Relaxed surfaces of RhPt7ClO15 (R3)

Miller indices refer to the conventional cell with roughly a = 7.2 Å, c = 17.3 Å. A slab's termination, or an adsorbate's site, needn't be the most stable one. Unless it was free, the lattice is the bulk crystal's, which may come from another functional.

A (10-11) slab (2 Cl, 30 O, 14 Pt and 2 Rh atoms), relaxed in r2SCAN with the first 18 atoms held:
48
Lattice="7.0106 0 0 -3.4262 6.1164 0 0 0 25.0718" pbc="T T F"
O 3.573 0.005 10.902
Pt 0.031 1.919 10.987
Rh 3.589 2.005 11.045
Pt -1.628 5.065 11.033
Pt 1.922 5.15 10.982
O 3.637 4.065 11.169
O 0.685 0.318 12.01
O 5.326 2.196 12.028
Cl 0.998 3.524 12.124
O 2.92 1.576 12.949
O 1.927 5.79 12.947
O -1.121 4.766 13.008
Pt -1.63 2.998 13.935
O 3.641 4.019 13.899
Pt -3.34 6.066 13.932
Pt 0.173 6.071 13.939
O 0.125 1.97 13.995
Pt 1.925 2.984 14.035
O -1.674 3.787 7.217
O 2.983 5.671 7.215
O 2.523 2.677 7.252
O 0.081 2.024 7.899
O 0.129 6.102 7.978
Pt 5.367 0.928 8.154
Pt 1.874 1.1 8.222
Pt 0.004 4.042 8.183
Pt 3.624 4.052 8.194
O 1.835 4.342 9.143
O -2.196 5.458 9.148
O 4.277 2.364 9.178
O 6.071 0.558 9.974
O 1.811 1.817 10.061
O -0.557 3.646 10.062
O 4.834 1.272 14.826
O 1.85 0.244 14.879
O 0.915 4.456 14.97
O 2.721 2.494 15.773
O -1.569 3.802 15.803
O 3.095 5.739 15.842
Rh 0.245 4.076 16.729
Pt 5.355 1.062 16.755
Pt 3.633 3.959 16.795
Pt 1.895 1.017 16.873
O 0.148 2.059 16.959
O 0.219 6.103 17.034
O 1.895 4.136 17.703
O 4.312 2.37 17.764
Cl -2.351 5.486 18.266

A (2-1-16) slab (5 Cl, 75 O, 35 Pt and 5 Rh atoms), relaxed in r2SCAN with the first 38 atoms held:
120
Lattice="9.9703 0 0 -4.9295 11.1967 0 0 0 25.4243" pbc="T T F"
Cl 3.333 0.744 10.767
O 3.529 3.319 10.834
O 8.445 3.343 10.82
O -0.562 8.89 10.85
O 4.514 8.966 10.861
Pt -2.279 6.697 11.53
Pt 0.22 1.02 11.597
Pt 2.751 6.609 11.608
Pt 5.315 1.04 11.654
O 6.036 4.318 12.34
O 1.036 4.265 12.391
O -2.991 9.838 12.379
O 1.97 9.952 12.353
O 7.072 1.305 12.469
O 5.997 6.987 12.6
Pt 7.696 3.142 12.705
Pt 2.755 3.26 12.714
O 3.622 5.102 12.667
O 1.087 6.968 12.69
Pt 0.283 8.85 12.714
Rh 5.266 8.851 12.716
O 1.843 1.415 12.802
O -0.486 10.719 12.755
O 4.524 10.774 12.799
Cl -1.596 5.207 12.986
O 3.516 7.807 13.039
O -0.562 2.157 13.069
O 4.514 2.233 13.081
O -1.4 7.783 13.053
Pt 2.762 11.16 13.749
Pt 5.26 5.483 13.816
Pt -2.178 11.072 13.827
Pt 0.386 5.503 13.874
O 6.979 3.105 14.598
O 1.97 3.219 14.573
O 6.077 8.729 14.61
O 1.106 8.782 14.559
O 2.142 5.768 14.688
O 1.512 1.23 7.762
Pt 0.432 2.911 7.805
O 6.372 6.799 7.839
Pt -2.476 8.498 7.786
O 2.222 3.643 7.904
Cl 3.516 7.549 7.931
O 1.114 6.49 8.006
O 5.746 9.29 8.03
O 6.712 0.921 8.058
O 4.172 1.423 8.12
O 9.002 1.626 8.075
O -1.132 7.18 8.101
O 7.004 3.665 8.225
O 0.789 9.275 8.163
Pt -2.107 5.416 8.349
Pt 2.738 5.475 8.423
Rh 0.306 11.095 8.426
Pt 5.043 11.124 8.364
O -0.418 4.482 8.621
O -1.617 10.115 8.588
O 4.423 4.51 8.67
O 3.461 10.084 8.668
Pt 2.703 2.17 9.21
Pt 5.245 7.788 9.349
Pt 7.582 2.143 9.368
Pt 0.336 7.731 9.352
O 6.824 5.533 10.126
O -3.906 11.053 10.122
O 1.968 5.321 10.257
O -2.985 8.057 10.323
O 1.02 10.908 10.251
O 0.991 2.532 10.419
O 5.891 2.503 10.366
O 2.022 8.098 10.423
O 8.514 0.648 10.508
Rh 0.223 4.389 10.524
Pt 5.183 4.422 10.475
O 4.446 6.302 10.544
Pt -2.269 9.879 10.5
Pt 2.812 9.986 10.505
O -0.514 6.279 10.553
O 5.909 0.234 14.701
O 1.076 0.236 14.942
Pt 0.317 2.117 14.922
Pt 2.749 7.594 14.893
Pt -2.192 7.73 14.922
Rh 5.276 2.081 14.95
O -0.473 3.993 14.992
O 6.893 5.9 14.975
O -1.401 9.601 14.969
O 4.605 4.038 15.069
O 8.54 1.148 15.202
O 3.509 1.17 15.222
O 4.516 6.757 15.166
Cl 3.397 9.654 15.247
O -0.452 6.658 15.304
Pt 0.329 9.994 16.048
Pt 7.705 4.385 16.082
Pt 2.92 4.46 16.057
Pt 5.337 9.983 16.202
O 5.969 1.872 16.696
O 2.084 7.523 16.702
O 0.955 2 16.856
O -2.75 7.539 16.867
Pt 7.629 0.917 16.968
Rh 0.463 6.625 17.011
Pt 5.398 6.622 17.05
Pt 2.652 0.976 17.166
O 1.394 4.915 17.229
O 1.824 10.461 17.208
O 8.225 2.83 17.335
O 6.238 4.91 17.253
O 3.748 5.713 17.385
O -0.105 8.442 17.384
O 4.796 8.446 17.37
O -3.245 10.471 17.478
O 4.353 11.177 17.483
Pt 0.019 3.616 17.563
O -1.089 5.274 17.553
Pt -1.854 9.171 17.63
O -0.77 10.894 17.599
Cl 3.626 2.998 17.702

A (12-32) slab (5 Cl, 75 O, 35 Pt and 5 Rh atoms), relaxed in r2SCAN with the first 36 atoms held:
120
Lattice="9.9703 0 0 -4.8183 11.096 0 0 0 25.4552" pbc="T T F"
O 8.162 2.465 10.738
O -0.623 7.859 10.749
O 3.42 2.133 10.85
O 4.288 7.798 10.819
Pt 4.98 0.007 11.567
Rh 9.967 0.004 11.567
Pt 7.55 5.549 11.56
Pt 2.608 5.628 11.649
O 5.78 3.238 12.317
O 0.82 3.306 12.335
O 1.752 8.935 12.297
Cl -3 8.617 12.404
O 1.747 0.373 12.596
O 6.663 0.376 12.624
Pt 7.542 2.246 12.579
O 5.79 5.873 12.601
Pt 2.512 2.236 12.696
O -1.636 4.088 12.708
O 0.895 5.928 12.656
Pt 4.989 7.73 12.7
Pt 0.114 7.788 12.682
O -0.661 9.668 12.729
O 3.325 4.136 12.815
O 4.338 9.659 12.801
O 9.237 1.216 12.988
O 3.232 6.919 12.977
O 4.176 1.155 13.058
O -1.509 6.587 13.089
Pt 0.051 4.46 13.806
Rh 5.038 4.458 13.807
Pt 2.62 10.003 13.799
Pt -2.322 10.081 13.888
O 1.641 2.293 14.537
Cl 6.859 1.975 14.644
O 0.851 7.691 14.557
O 5.861 7.76 14.574
Cl 1.777 11.028 7.447
Pt -2.705 7.368 7.708
O 6.175 5.695 7.798
O -3.287 11.05 7.949
O 1.089 5.485 7.974
O 5.554 8.192 8.02
O 1.975 2.615 8.076
O 6.904 2.637 8.126
O -1.315 6.135 8.127
O 3.592 6.2 8.123
Pt -0.151 9.902 8.065
O 4.016 0.59 8.152
O 0.706 8.217 8.178
O 9.089 0.76 8.283
Pt 7.716 4.357 8.339
Pt 2.774 4.484 8.26
O -1.864 9.037 8.379
Pt 5.039 10.146 8.451
O -0.627 3.406 8.595
O 4.43 3.507 8.588
O 3.391 9.133 8.713
Pt 2.48 1.086 9.25
Pt 7.47 1.16 9.299
Pt 5.048 6.645 9.31
Rh 0.228 6.675 9.255
O 6.646 4.501 10.093
Cl 1.933 4.1 10.227
O -4.113 9.785 10.198
O 1.007 10.021 10.165
O 0.732 1.427 10.337
O 5.716 1.462 10.284
O 6.82 7.005 10.345
O 1.915 7.063 10.321
Pt -2.293 8.888 10.325
Pt -0.068 3.282 10.451
Pt 5.025 3.337 10.45
Pt 2.634 8.978 10.488
O -1.575 10.734 10.488
O -0.694 5.214 10.551
O 4.34 5.241 10.608
O 3.38 10.844 10.632
Pt -0.015 1.102 14.837
O 6.736 4.807 14.837
O 0.817 10.291 14.797
O 1.748 4.832 14.873
Pt -2.408 6.639 14.88
Pt 2.589 6.684 14.895
O -4.042 10.377 14.872
Pt 4.879 1.027 14.96
O -0.706 3.029 14.961
O 4.187 2.963 14.969
O -1.594 8.542 14.986
O 3.269 8.546 15.06
O -0.773 5.568 15.246
O 4.205 5.575 15.218
O 3.59 11.021 15.192
O 3.149 0.194 15.294
Pt 2.518 3.327 16.033
Rh 0.09 8.882 16.022
Pt 4.923 8.895 16.118
Pt 7.729 3.524 16.182
O 0.496 1.014 16.769
O 6.975 6.484 16.822
O 5.586 0.866 16.99
Pt 5.233 5.588 17.044
O 1.49 9.314 17.142
Pt 2.181 0.009 17.166
O 0.949 3.689 17.224
Cl 2.152 6.604 17.176
Pt 0.225 5.508 17.307
O 4.515 7.381 17.284
O 2.953 1.841 17.388
O 6.196 3.882 17.412
O -0.435 7.344 17.409
O -3.574 9.389 17.358
O 3.72 4.249 17.512
Pt 2.428 10.85 17.466
Pt 4.766 2.549 17.589
Pt -2.16 8.125 17.589
O -1.12 9.832 17.569
O 4.048 9.895 17.645
Rh -0.494 2.468 17.674
O -1.348 4.324 17.767
O 8.081 1.323 18.074

A (02-21) slab (4 Cl, 60 O, 28 Pt and 4 Rh atoms), relaxed in r2SCAN with the first 36 atoms held:
96
Lattice="7.0893 0 0 -3.5447 11.5661 0 0 0 26.2525" pbc="T T F"
Pt 3.541 2.074 11.021
O 2.854 3.979 11.03
Pt 0 2.068 11.137
O -1.043 9.75 11.096
O 4.253 0.171 11.178
O 4.637 5.945 11.227
Pt -1.671 7.827 11.188
Pt 1.674 7.826 11.193
O 5.327 2.956 11.576
O 0 4.81 11.63
O 0 7.361 12.088
O 1.733 9.539 12.273
O 6.468 0.822 12.637
Pt 1.764 4.688 12.64
Pt 5.327 4.687 12.644
O 2.385 6.607 12.623
Rh 0 10.474 12.648
O 1.12 2.759 12.672
O 4.187 8.539 12.688
Pt 3.543 10.468 12.658
O -1.801 11.402 13.04
Cl 3.545 2.049 13.213
O 3.545 4.618 13.675
O -1.764 6.417 13.682
Pt -0.003 7.314 14.043
O -1.043 3.424 14.117
O -0.691 9.219 14.051
Pt 1.674 1.5 14.215
Pt 5.418 1.501 14.209
O 0.709 5.411 14.199
Pt 3.545 7.308 14.158
O 1.092 11.185 14.248
O 1.782 8.196 14.598
O 3.545 10.05 14.651
O 0 1.035 15.11
O 1.733 3.212 15.294
O 0.618 8.576 6.323
Cl 0.525 2.951 6.442
O 3.621 7.918 6.642
Pt 2.308 9.011 6.936
O 0.01 6.177 7.744
Pt -0.349 8.08 7.907
O 2.613 10.538 7.881
Pt 2.169 2.512 7.962
O 1.532 0.738 8.056
O 2.536 4.339 8.195
O -1.574 9.477 8.246
O 0.181 11.255 8.668
Pt 5.558 2.798 8.82
O 5.171 4.708 8.912
O 3.744 2.12 9.03
O 6.26 1.138 9.495
O 0.288 3.385 9.5
Pt -1.571 11.012 9.541
Pt -0.087 5.387 9.605
O -0.755 7.213 9.643
Rh 3.452 5.182 9.656
O 1.135 9.061 9.737
Pt 1.787 10.932 9.67
Cl 3.589 8.098 9.859
O 1.675 6.158 10.037
O 3.606 10.693 10.62
O 1.8 1.155 10.67
O 2.316 0.297 15.614
Pt 3.563 4.093 15.613
Rh 0.015 4.19 15.59
O 2.896 6.028 15.628
Pt -1.76 9.928 15.597
O -2.435 7.982 15.733
Pt 1.81 9.933 15.652
O 4.38 2.22 15.78
O 5.278 5.015 16.016
Cl -0.035 7.285 16.293
O -0.007 10.008 16.606
O 1.983 11.501 16.944
O 2.49 8.612 17.102
O 1.006 4.831 17.265
Pt -1.928 6.559 17.318
Pt 1.895 6.645 17.271
O -2.556 10.425 17.345
O 3.423 3.82 17.61
Pt 3.733 0.317 17.676
Pt 0.209 0.582 17.755
Pt 1.626 3.121 18.03
Pt 5.199 3.333 18.348
O 3.488 6.359 18.317
O 1.975 1.195 18.385
O -0.131 2.422 18.585
O -1.36 5.125 18.568
O -1.718 8.173 18.559
Rh 3.673 9.188 18.559
O 4.581 1.616 18.804
O 0.834 7.08 18.889
Pt 0.34 8.885 19.031
O -0.257 10.655 19.149
O 2.146 9.373 19.547

A (02-21) slab (4 Cl, 60 O, 28 Pt and 4 Rh atoms), relaxed in r2SCAN with the first 36 atoms held:
96
Lattice="7.0893 0 0 -3.5447 11.5661 0 0 0 26.2525" pbc="T T F"
Pt 3.541 2.074 11.021
O 2.854 3.979 11.03
Pt 0 2.068 11.137
O -1.043 9.75 11.096
O 4.253 0.171 11.178
O 4.637 5.945 11.227
Pt -1.671 7.827 11.188
Pt 1.674 7.826 11.193
O 5.327 2.956 11.576
O 0 4.81 11.63
O 0 7.361 12.088
O 1.733 9.539 12.273
O 6.468 0.822 12.637
Pt 1.764 4.688 12.64
Pt 5.327 4.687 12.644
O 2.385 6.607 12.623
Rh 0 10.474 12.648
O 1.12 2.759 12.672
O 4.187 8.539 12.688
Pt 3.543 10.468 12.658
O -1.801 11.402 13.04
Cl 3.545 2.049 13.213
O 3.545 4.618 13.675
O -1.764 6.417 13.682
Pt -0.003 7.314 14.043
O -1.043 3.424 14.117
O -0.691 9.219 14.051
Pt 1.674 1.5 14.215
Pt 5.418 1.501 14.209
O 0.709 5.411 14.199
Pt 3.545 7.308 14.158
O 1.092 11.185 14.248
O 1.782 8.196 14.598
O 3.545 10.05 14.651
O 0 1.035 15.11
O 1.733 3.212 15.294
O 3.83 7.915 6.519
O 0.864 8.859 6.592
Cl 0.221 2.92 6.779
Pt 2.645 9.112 6.916
O 0.288 6.258 7.787
O 2.758 10.622 7.918
Pt 2.158 2.516 8.036
O 1.554 0.725 8.086
O 2.547 4.352 8.199
Pt -0.034 8.114 8.169
O -1.473 9.456 8.362
O 0.2 11.24 8.638
Pt 5.624 2.819 8.759
O 5.209 4.748 8.853
O 3.793 2.141 9.025
O 6.278 1.143 9.505
O 0.346 3.377 9.566
Pt -0.058 5.37 9.63
O -0.908 7.118 9.593
Pt -1.553 11.023 9.552
Rh 3.488 5.18 9.656
O 1.104 9.04 9.655
Pt 1.803 10.971 9.652
Cl 3.583 8.122 9.865
O 1.699 6.149 10.075
O 3.62 10.715 10.629
O 1.799 1.172 10.676
O 2.321 0.297 15.611
Pt 3.562 4.092 15.614
Rh 0.015 4.19 15.59
O 2.893 6.027 15.627
Pt -1.759 9.929 15.598
O -2.433 7.979 15.732
Pt 1.809 9.933 15.655
O 4.38 2.221 15.778
O 5.278 5.012 16.02
Cl -0.037 7.285 16.295
O -0.009 10.007 16.61
O 1.983 11.5 16.952
O 2.494 8.608 17.102
O 1.003 4.828 17.267
Pt -1.931 6.558 17.32
Pt 1.893 6.644 17.273
O -2.557 10.425 17.344
O 3.419 3.811 17.608
Pt 3.732 0.309 17.688
Pt 0.206 0.575 17.78
Pt 1.621 3.115 18.03
O 3.486 6.35 18.316
O 1.975 1.191 18.399
Pt 5.193 3.332 18.356
O -0.137 2.422 18.593
O -1.361 5.126 18.572
O -1.728 8.172 18.559
Rh 3.667 9.199 18.565
O 4.58 1.613 18.813
O 0.835 7.074 18.895
Pt 0.333 8.876 19.036
O -0.258 10.649 19.161
O 2.14 9.371 19.551
